Relaxed structures: Si0.6875Ge0.25Sn0.0625/Si0.875Sn0.125 on Ge(001)

Each layer is strained to the substrate's lattice, and an alloy is one quasirandom cell.

Bulk Si0.6875Ge0.25Sn0.0625, strained in its (001) plane (8 Ge, 22 Si and 2 Sn atoms), relaxed in r2SCAN+rVV10:
32
Lattice="7.9903 0 0 0 7.9903 0 0 0 10.9399" pbc="T T T"
Si 0.018 0.014 0.701
Si 3.974 0.04 0.68
Si 0.066 3.98 0.704
Ge 3.92 3.957 0.683
Si 5.988 0.096 1.949
Ge 6.014 3.905 1.974
Si 1.998 0.004 2.071
Si 1.971 3.993 2.095
Si 1.992 2.015 3.408
Ge 5.997 1.964 3.448
Si 1.995 5.976 3.405
Sn 5.993 6.028 3.446
Si 0.05 2.005 4.785
Si 3.945 2.009 4.777
Si 3.853 5.981 4.845
Si 0.141 5.985 4.854
Si 0.149 0.015 6.089
Si 3.847 0.011 6.08
Si 0.008 3.983 6.16
Si 3.989 3.987 6.152
Si 1.999 0.018 7.53
Ge 2.003 3.976 7.541
Si 5.989 4.015 7.492
Sn 5.993 7.968 7.474
Si 2.023 1.967 8.877
Si 5.998 5.881 8.936
Si 1.996 6.021 8.861
Ge 5.972 2.104 8.955
Ge 0.067 2.007 10.277
Si 3.937 1.984 10.255
Ge 0.023 5.979 10.28
Ge 3.976 6.007 10.255

A superlattice of the two layers (11 Ge, 77 Si and 8 Sn atoms), relaxed in r2SCAN:
96
Lattice="7.9903 0 0 0 7.9903 0 0 0 32.9078" pbc="T T T"
Si 0.033 3.98 0.607
Si 0.013 0.026 0.653
Ge 3.959 4.104 0.693
Si 3.977 7.893 0.746
Si 6.01 0.068 1.961
Ge 6.039 3.936 1.98
Si 1.951 4.01 2.033
Si 1.974 7.977 2.071
Si 1.995 2.027 3.372
Ge 5.991 1.966 3.427
Si 1.956 5.964 3.407
Sn 6.03 6.029 3.489
Si 0.052 2.01 4.769
Si 3.94 2.014 4.764
Si 3.844 5.976 4.828
Si 0.152 5.981 4.907
Si 0.155 0.03 6.104
Si 3.842 0.009 6.073
Si 0.01 3.971 6.181
Si 3.987 3.988 6.152
Si 2.005 0.022 7.544
Si 5.986 4.01 7.507
Sn 5.989 7.971 7.487
Ge 2.008 3.969 7.556
Si 2.029 1.966 8.899
Si 1.998 6.019 8.875
Ge 5.969 2.106 8.982
Si 5.999 5.877 8.956
Ge 0.076 2.008 10.307
Si 3.932 1.985 10.283
Ge 0.03 5.972 10.307
Ge 3.973 6.001 10.282
Si 3.972 0.04 11.642
Si 0.023 0.01 11.67
Si 0.081 3.977 11.693
Ge 3.909 3.95 11.666
Si 5.985 0.096 12.907
Ge 6.013 3.895 12.939
Si 2.005 0 13.043
Si 1.978 3.987 13.122
Si 1.994 1.975 14.426
Ge 5.999 1.955 14.417
Si 2.01 6.005 14.418
Sn 5.976 6.024 14.39
Si 0.026 1.971 15.789
Si 3.971 1.977 15.78
Si 0.107 6.004 15.801
Si 3.885 5.997 15.861
Si 0.013 4.007 17.081
Si 3.984 3.971 17.124
Si 0.024 7.962 17.129
Si 3.973 0.009 17.161
Si 1.978 3.991 18.414
Si 6.014 4.004 18.438
Si 1.981 7.977 18.484
Si 6.012 7.965 18.455
Si 1.878 2.021 19.694
Si 6.113 1.992 19.742
Si 2.006 5.949 19.794
Si 5.987 5.981 19.828
Si 0.044 2.013 21.141
Sn 3.957 2.011 21.147
Si 0.024 5.964 21.123
Si 3.972 5.954 21.187
Si 0.133 7.969 22.406
Si 0.025 4.007 22.509
Si 3.848 7.875 22.55
Si 3.981 4.081 22.653
Sn 6.027 0.066 23.854
Si 6.037 3.944 23.855
Si 1.946 7.948 23.942
Si 1.961 4.03 23.951
Si 1.884 2 25.224
Si 6.119 2.131 25.32
Si 1.968 5.987 25.365
Sn 5.996 5.887 25.48
Si 0.032 2.036 26.72
Sn 3.976 2.029 26.73
Si 0.136 5.982 26.833
Si 3.843 5.979 26.854
Si 0.021 0.005 28.068
Si 0.053 4.015 28.13
Si 3.972 7.905 28.209
Si 3.945 4.097 28.262
Si 6.038 7.96 29.446
Si 6.033 4.044 29.471
Si 1.949 7.985 29.476
Si 1.957 4.021 29.551
Si 6.114 1.997 30.725
Si 1.874 1.986 30.75
Si 1.961 6.025 30.878
Si 6.028 6.014 30.865
Si 0.012 1.991 32.169
Sn 3.985 1.964 32.154
Si 0 6.013 32.241
Si 3.992 6.041 32.184
